Relaxed structures from a DFT study of a Si dangling bond (backed by two Si and one O) near the interface of HfO2/SiO2 on Si(001)

They can include metastable forms and reference structures, such as a clean host or a free molecule. Learned potentials proposed many of the starting structures, and made any amorphous part.

A reaction's end (H6Hf33O130Si122), relaxed in HSE06:
291
Lattice="10.8885 0 0 0 10.8885 0 1.0762 -0.3654 37.9438" pbc="T T T"
O 2.917 8.199 0.003
H 5.745 0 0.238
O 2.872 2.695 0.156
O 8.29 8.128 0.212
Si 4.033 3.834 0.297
Si 9.454 9.26 0.272
Si 1.597 1.717 0.421
Si 1.927 6.975 0.395
Si 4.037 9.32 0.377
Si 7.197 6.964 0.496
Si 7.556 1.84 0.584
Si 9.21 3.603 0.63
H 5.579 0.065 0.969
Si 2.818 0.026 1.6
Si 0.206 8.118 1.562
Si 8.486 0.022 1.717
Si 5.686 2.785 1.663
Si 3.007 5.425 1.73
Si 5.604 8.171 1.718
Si 8.303 5.39 1.814
Si 0.112 2.75 1.864
Si 4.258 1.37 2.968
Si 9.763 6.788 3.024
Si 1.517 9.513 2.989
Si 7.017 9.555 3.026
Si 1.554 4.137 3.091
Si 4.326 6.786 3.117
Si 9.784 1.285 3.197
Si 6.921 4.106 3.168
Si 5.619 0.015 4.368
Si 2.924 2.721 4.384
Si 8.345 2.699 4.435
Si 0.204 5.478 4.446
Si 2.902 8.177 4.376
Si 8.381 8.164 4.373
Si 5.631 5.464 4.534
Si 0.254 10.822 4.49
Si 1.6 1.356 5.789
Si 6.972 1.352 5.767
Si 4.244 4.072 5.8
Si 9.724 4.08 5.775
Si 1.561 6.837 5.778
Si 7.042 6.831 5.806
Si 4.276 9.532 5.751
Si 9.724 9.491 5.79
Si 8.352 -0.008 7.104
Si 0.206 2.717 7.126
Si 5.631 2.719 7.128
Si 2.902 5.464 7.128
Si 5.648 8.186 7.133
Si 2.946 0.005 7.154
Si 8.382 5.441 7.157
Si 11.084 8.151 7.154
Si 4.308 1.371 8.514
Si 9.706 1.353 8.468
Si 1.553 4.107 8.482
Si 6.99 4.073 8.488
Si 4.284 6.802 8.484
Si 9.735 6.799 8.528
Si 1.561 9.519 8.489
Si 7.019 9.541 8.494
Si 11.048 -0.029 9.816
Si 8.339 2.7 9.842
Si 2.947 2.778 9.824
Si 5.639 5.438 9.848
Si 2.942 8.173 9.848
Si 5.687 0.018 9.859
Si 11.091 5.435 9.874
Si 8.359 8.171 9.865
Si 1.554 1.373 11.058
Si 9.676 4.078 11.183
Si 1.577 6.814 11.206
Si 6.979 6.809 11.207
Si 4.346 9.529 11.187
Si 7.019 1.353 11.277
Si 4.309 4.099 11.259
Si 9.698 9.53 11.253
Si 2.96 0.082 12.386
Si 11.053 2.648 12.416
Si 5.668 2.724 12.643
Si 2.96 5.512 12.591
Si 8.331 5.458 12.558
Si 5.674 8.175 12.617
Si 11.102 8.168 12.563
Si 8.323 -0.046 12.681
Si 1.523 4.036 13.689
Si 1.663 9.602 13.729
Si 4.271 1.307 13.915
Si 9.778 1.318 13.911
Si 9.723 6.812 13.914
Si 7.005 4.118 14.009
Si 4.25 6.914 14.036
Si 6.997 9.472 14.138
Si 2.615 2.515 15.048
Si 10.926 5.175 15.046
Si 0.554 0.182 15.144
Si 8.717 2.963 15.167
Si 3.276 8.772 15.201
Si 5.09 10.394 15.215
Si 5.849 5.763 15.299
Si 8.237 7.842 15.45
O 1.559 1.39 15.58
O 9.831 4.079 15.643
O 7.056 6.763 15.747
H 0.822 5.795 16.134
O 3.035 3.331 16.388
O 8.166 2.194 16.5
O 11.204 10.252 16.548
H 5.366 -0.067 16.616
O 5.12 5.402 16.709
O 2.494 8.663 16.671
O 8.908 8.097 16.936
Si 1.289 9.371 17.519
Si 2.578 3.391 17.937
O 6.467 3.544 17.889
Si 7.857 2.724 17.995
O 10.037 5.93 17.983
O 1.061 3.996 18.068
Si 5.309 4.646 18.113
Si 9.791 7.518 18.18
O 11.227 8.257 18.203
O 9.215 3.493 18.474
O 2.657 1.91 18.552
O 3.819 4.212 18.612
Si 10.494 4.509 18.634
O 1.965 10.271 18.68
O 7.465 1.512 18.962
O 5.938 5.567 19.288
Si 2.059 0.772 19.51
O 9.023 7.764 19.617
O 11.445 1.275 19.884
O 6.661 10.09 19.974
O 10.705 4.743 20.206
Si 7.529 0.559 20.25
O 9.121 0.268 20.448
Si 6.375 5.198 20.805
O 2.927 0.611 20.857
Si 10.386 1.042 21.054
O 7.816 4.546 21.09
Si 9.198 8 21.215
Hf 5.994 8.811 21.297
O 5.271 4.177 21.441
O 6.369 6.673 21.499
O 7.068 1.223 21.638
O 10.357 8.957 21.612
O 3.245 5.782 21.672
Hf 9.709 4.478 21.822
O 10.031 2.427 21.895
O 4.149 8.249 21.879
O 7.851 8.569 22.031
O 9.313 6.587 22.062
O 2.846 3.171 22.176
Si 3.881 4.392 22.199
O 1.556 7.725 22.154
O 11.04 0.294 22.334
Si 3.016 7.211 22.374
O 5.414 10.275 22.579
Hf 3.133 1.057 22.77
O 11.273 4.82 23.149
Hf 0.697 9.255 23.129
Hf 7.575 6.651 23.321
O 2.594 9.982 23.281
Hf 6.577 0.865 23.527
O 4.887 1.952 23.575
O 1.583 1.838 23.72
O 6.467 5.028 23.828
Hf 10.435 1.562 23.95
O 3.836 4.623 23.852
O 8.851 4.884 23.944
O 8.404 2.003 24.004
O 3.348 7.234 24.046
O 5.878 7.626 24.043
Hf 4.442 9.215 24.129
Hf 1.84 3.848 24.177
Hf 10.422 6.052 24.727
O 11.459 7.849 24.662
O 10.64 10.632 24.736
O 8.723 7.456 24.78
O 6.22 10.172 24.897
Hf 7.496 3.627 25.017
Hf 5.041 5.938 24.992
O 3.713 0.346 25.073
O 11.004 3.08 25.26
O 6.572 1.696 25.528
O 1.373 5.503 25.454
Hf 4.535 2.204 25.709
O 2.712 3.024 25.892
O 5.582 4.026 25.934
Hf 2.154 7.334 26.01
O 3.708 8.79 26.028
O 6.695 6.287 26.332
O 3.752 6.044 26.509
O 8.61 9.783 26.521
O 9.785 6.014 26.604
Hf 6.827 -0.229 26.758
Hf 8.301 7.596 26.782
Hf 10.53 10.444 26.79
O 1.461 0.788 26.861
O 7.984 3.771 26.912
O 1.283 9.137 26.875
Hf 3.023 10.485 26.917
O 9.933 1.471 27.048
Hf 0.939 2.726 27.162
O 4.694 0.915 27.352
O 6.508 8.841 27.57
Hf 6.511 4.935 27.9
O 9.977 7.95 28.019
O 1.941 6.915 28.066
O 7.263 1.155 28.185
O 10.388 3.93 28.2
O 2.244 3.803 28.32
Hf 8.874 2.516 28.381
O 4.91 3.696 28.475
Hf 3.38 5.487 28.492
O 8.027 6.19 28.546
Hf 9.96 5.875 28.745
O 5.219 6.416 28.848
O 2.78 9.727 28.879
O 10.626 10.343 28.871
Hf 0.835 8.526 28.977
Hf 5.598 1.895 29.206
O 0.931 1.883 29.361
O 7.3 3.481 29.412
Hf 5.772 8.352 29.401
O 5.406 10.499 29.657
O 3.734 1.52 29.905
O 11.068 6.954 30.111
Hf 2.366 2.987 30.201
O 9.275 1.888 30.267
O 2.904 5.122 30.377
O 7.382 8.234 30.387
Hf 3.61 10.377 30.533
Hf 10.899 0.501 30.582
O 9.548 4.666 30.749
O 4.423 8.499 30.913
O 0.914 9.372 30.884
O 5.86 2.504 31.25
Hf 7.934 3.256 31.4
O 1.949 0.855 31.61
O 1.073 3.704 31.656
Si 10.595 4.515 31.958
Si 7.723 8.421 31.952
O 3.52 3.401 32.065
O 7.081 4.933 32.095
Hf 11.17 7.881 32.144
O 9.182 7.858 32.2
O 9.89 0.108 32.276
O 2.41 7.229 32.271
O 7.478 9.963 32.344
Si 4.835 2.605 32.518
Hf 2.528 5.201 32.457
O 7.828 1.72 32.63
O 11.255 5.829 32.606
O 3.214 9.849 32.716
O 6.521 7.601 32.77
Si 8.426 0.264 32.932
O 4.252 1.127 32.881
Si 2.743 0.483 33.001
O 4.744 5.965 32.956
Hf 4.064 7.965 32.983
O 9.794 3.611 33.074
Si 6.392 5.952 33.104
O 5.436 3.303 33.862
O 11.188 8.725 33.939
O 1.922 0.792 34.318
O 2.438 5.209 34.416
O 7.2 5.848 34.516
O 8.29 0.098 34.557
Si 10.007 3.464 34.73
O 3.429 7.606 34.839
O 11.519 2.893 35.092
O 8.794 2.554 35.234
O 3.496 2.521 35.346
O 9.659 4.934 35.285
O 9.261 7.475 35.259
Si 5.119 2.788 35.391
Si 2.441 6.448 35.449
Si 10.758 8.145 35.372
O 6.225 1.58 35.541
Si 1.96 1.956 35.456
Si 8.496 6.067 35.482
Si 7.843 1.281 35.559
O 11.83 6.994 35.728
O 5.43 3.791 36.639
O 10.807 9.213 36.624
O 1.863 1.264 36.916
O 2.821 5.845 36.914
O 7.877 5.983 36.979
H 5.655 9.413 37.015
O 8.236 0.857 37.055
H 10.759 3.662 37.241

A reaction's end (H6Hf33O130Si122), relaxed in HSE06:
291
Lattice="10.8885 0 0 0 10.8885 0 1.0762 -0.3654 37.9438" pbc="T T T"
O 2.859 2.714 0.164
O 8.319 8.107 0.219
Si 4.035 3.839 0.293
Si 9.465 9.256 0.268
Si 1.597 1.72 0.426
Si 2.004 7.044 0.375
Si 4.101 9.379 0.441
Si 7.201 6.967 0.502
Si 7.511 1.791 0.581
Si 9.177 3.567 0.626
Si 0.244 8.139 1.548
Si 2.825 0.045 1.629
Si 8.486 0.008 1.716
Si 5.674 2.771 1.663
Si 3.028 5.454 1.716
Si 8.305 5.379 1.804
Si 5.634 8.185 1.754
Si 0.103 2.753 1.859
Si 4.272 1.371 2.983
Si 9.785 6.787 2.998
Si 1.527 9.522 3.005
Si 7.036 9.566 3.05
Si 1.562 4.152 3.069
Si 4.341 6.791 3.13
Si 9.784 1.284 3.194
Si 6.924 4.097 3.163
Si 5.63 0.019 4.384
Si 2.928 2.733 4.375
Si 8.35 2.698 4.435
Si 0.214 5.482 4.437
Si 2.913 8.18 4.384
Si 8.405 8.159 4.368
Si 5.643 5.459 4.537
Si 0.255 10.828 4.496
Si 1.606 1.366 5.785
Si 6.981 1.357 5.778
Si 4.249 4.074 5.801
Si 9.733 4.084 5.769
Si 1.567 6.838 5.778
Si 7.058 6.83 5.801
Si 4.285 9.535 5.759
Si 9.733 9.49 5.794
Si 8.361 -0.009 7.108
Si 0.213 2.722 7.125
Si 5.636 2.723 7.132
Si 2.908 5.466 7.129
Si 5.662 8.185 7.131
Si 2.952 0.012 7.152
Si 8.393 5.442 7.156
Si 0.205 8.152 7.158
Si 4.314 1.373 8.517
Si 9.716 1.356 8.468
Si 1.56 4.109 8.484
Si 6.999 4.077 8.489
Si 4.293 6.804 8.484
Si 9.744 6.801 8.529
Si 1.57 9.523 8.49
Si 7.027 9.541 8.496
Si 11.056 -0.027 9.817
Si 8.346 2.702 9.842
Si 2.954 2.78 9.826
Si 5.647 5.44 9.849
Si 2.951 8.176 9.847
Si 5.693 0.019 9.859
Si 11.098 5.437 9.876
Si 8.367 8.172 9.867
Si 1.561 1.375 11.06
Si 9.682 4.08 11.184
Si 1.585 6.817 11.206
Si 6.986 6.811 11.209
Si 4.354 9.531 11.188
Si 7.026 1.354 11.276
Si 4.316 4.101 11.26
Si 9.705 9.532 11.254
Si 2.967 0.083 12.388
Si 11.059 2.65 12.417
Si 5.675 2.726 12.643
Si 2.966 5.514 12.591
Si 8.338 5.459 12.559
Si 5.68 8.177 12.619
Si 11.109 8.17 12.563
Si 8.329 -0.045 12.682
Si 1.528 4.038 13.689
Si 1.669 9.604 13.729
Si 4.277 1.309 13.917
Si 9.783 1.32 13.912
Si 9.729 6.813 13.915
Si 7.011 4.12 14.009
Si 4.255 6.916 14.037
Si 7.003 9.474 14.139
Si 2.62 2.517 15.048
Si 10.932 5.176 15.047
Si 0.559 0.182 15.144
Si 8.722 2.965 15.168
Si 3.281 8.774 15.203
Si 5.096 10.395 15.216
Si 5.854 5.764 15.299
Si 8.242 7.844 15.449
O 1.564 1.391 15.579
O 9.837 4.08 15.643
O 7.061 6.764 15.747
H 0.828 5.797 16.136
O 3.037 3.334 16.389
O 8.17 2.196 16.499
O 11.208 10.252 16.546
H 5.372 -0.066 16.617
O 5.123 5.404 16.709
O 2.498 8.663 16.672
O 8.912 8.099 16.936
Si 1.292 9.371 17.519
Si 2.579 3.393 17.938
O 6.468 3.545 17.887
Si 7.859 2.724 17.994
O 10.039 5.93 17.982
O 1.063 3.997 18.069
Si 5.311 4.647 18.113
Si 9.793 7.519 18.18
O 11.23 8.258 18.203
O 9.216 3.494 18.473
O 2.658 1.911 18.551
O 3.821 4.213 18.612
Si 10.495 4.51 18.634
O 1.967 10.272 18.68
O 7.465 1.512 18.959
O 5.939 5.566 19.288
Si 2.06 0.773 19.51
O 9.024 7.764 19.616
O 11.445 1.276 19.882
O 6.661 10.09 19.971
Si 7.529 0.559 20.248
O 10.704 4.745 20.207
O 9.121 0.268 20.446
Si 6.373 5.197 20.805
O 2.926 0.611 20.856
Si 10.386 1.043 21.052
O 7.813 4.545 21.091
Si 9.196 7.999 21.214
Hf 5.992 8.811 21.294
O 5.268 4.176 21.44
O 6.366 6.672 21.499
O 7.066 1.224 21.635
O 10.354 8.958 21.611
O 3.242 5.781 21.672
Hf 9.707 4.478 21.823
O 10.03 2.427 21.893
O 4.148 8.249 21.879
O 7.848 8.569 22.029
O 9.31 6.587 22.061
O 2.842 3.171 22.175
Si 3.878 4.391 22.199
O 1.554 7.726 22.151
O 11.041 0.294 22.332
Si 3.013 7.21 22.372
O 5.413 10.274 22.575
Hf 3.128 1.058 22.77
O 11.27 4.821 23.149
Hf 0.694 9.254 23.128
Hf 7.572 6.651 23.321
O 2.591 9.981 23.278
Hf 6.573 0.866 23.523
O 4.883 1.953 23.571
O 1.579 1.838 23.721
O 6.464 5.028 23.829
Hf 10.431 1.563 23.948
O 3.833 4.622 23.853
O 8.848 4.883 23.944
O 8.4 2.004 24.002
O 3.345 7.232 24.044
O 5.876 7.626 24.044
Hf 4.44 9.214 24.125
Hf 1.836 3.849 24.178
Hf 10.418 6.051 24.729
O 11.455 7.847 24.659
O 10.634 10.632 24.732
O 8.719 7.454 24.782
O 6.216 10.173 24.892
Hf 7.493 3.627 25.017
Hf 5.037 5.937 24.993
O 3.708 0.348 25.068
O 10.998 3.081 25.26
O 6.568 1.697 25.525
O 1.369 5.503 25.454
Hf 4.53 2.207 25.705
O 2.707 3.025 25.894
O 5.577 4.025 25.934
Hf 2.151 7.334 26.009
O 3.703 8.792 26.023
O 6.691 6.287 26.335
O 3.749 6.044 26.509
O 8.606 9.78 26.521
O 9.781 6.013 26.606
Hf 6.824 -0.229 26.753
Hf 8.297 7.594 26.784
Hf 10.525 10.446 26.787
O 1.455 0.789 26.859
O 7.977 3.771 26.913
O 1.277 9.138 26.87
Hf 3.018 10.487 26.91
O 9.924 1.472 27.044
Hf 0.933 2.727 27.164
O 4.685 0.919 27.348
O 6.496 8.846 27.565
Hf 6.505 4.937 27.904
O 9.972 7.946 28.022
O 1.937 6.916 28.063
O 7.254 1.156 28.181
O 10.379 3.93 28.204
O 2.236 3.804 28.323
Hf 8.866 2.515 28.378
O 4.904 3.702 28.478
Hf 3.376 5.486 28.494
O 8.024 6.187 28.551
Hf 9.957 5.875 28.749
O 5.213 6.422 28.852
O 2.78 9.721 28.87
O 10.62 10.342 28.865
Hf 0.832 8.525 28.972
Hf 5.587 1.892 29.205
O 0.917 1.887 29.355
O 7.294 3.479 29.414
Hf 5.766 8.362 29.399
O 5.395 10.509 29.653
O 3.72 1.524 29.901
O 11.073 6.952 30.11
Hf 2.35 2.991 30.207
O 9.263 1.881 30.266
O 2.891 5.126 30.377
O 7.392 8.256 30.36
Hf 3.595 10.383 30.528
Hf 10.887 0.503 30.576
O 9.543 4.658 30.77
O 4.433 8.517 30.926
O 0.917 9.379 30.874
O 5.856 2.487 31.25
Hf 7.929 3.246 31.4
O 1.924 0.883 31.603
O 1.069 3.707 31.671
Si 7.736 8.417 31.927
Si 10.589 4.513 31.982
O 3.521 3.41 32.058
O 7.065 4.912 32.1
Hf 11.187 7.884 32.14
O 9.197 7.863 32.174
O 9.887 0.102 32.277
O 2.415 7.237 32.271
O 7.476 9.953 32.343
Si 4.825 2.599 32.513
Hf 2.53 5.214 32.461
O 7.828 1.714 32.638
O 11.253 5.833 32.616
O 6.544 7.581 32.732
O 3.161 9.854 32.685
Si 8.424 0.255 32.933
O 4.23 1.123 32.873
Si 2.715 0.489 32.989
O 4.739 5.983 32.967
Hf 4.074 7.992 32.992
O 9.791 3.607 33.099
Si 6.388 5.949 33.099
O 5.424 3.298 33.857
O 11.183 8.715 33.942
H 5.626 9.604 34.21
O 1.908 0.794 34.316
O 2.438 5.21 34.423
O 7.187 5.849 34.518
O 8.272 0.077 34.556
Si 9.993 3.447 34.755
O 3.397 7.626 34.832
H 5.17 9.347 34.754
O 11.513 2.89 35.113
O 3.488 2.518 35.349
O 8.801 2.511 35.271
O 9.626 4.913 35.313
O 9.252 7.464 35.257
Si 5.111 2.781 35.385
Si 2.432 6.456 35.446
Si 10.748 8.133 35.371
O 6.208 1.566 35.524
Si 1.954 1.95 35.461
Si 8.478 6.063 35.49
Si 7.822 1.249 35.57
O 11.813 6.976 35.737
O 5.434 3.78 36.634
O 10.801 9.208 36.618
O 1.87 1.248 36.919
O 2.86 5.897 36.912
O 7.852 6.003 36.986
O 8.155 0.794 37.072
H 10.728 3.62 37.237
H 5.829 9.591 37.179
O 4.097 7.886 37.901
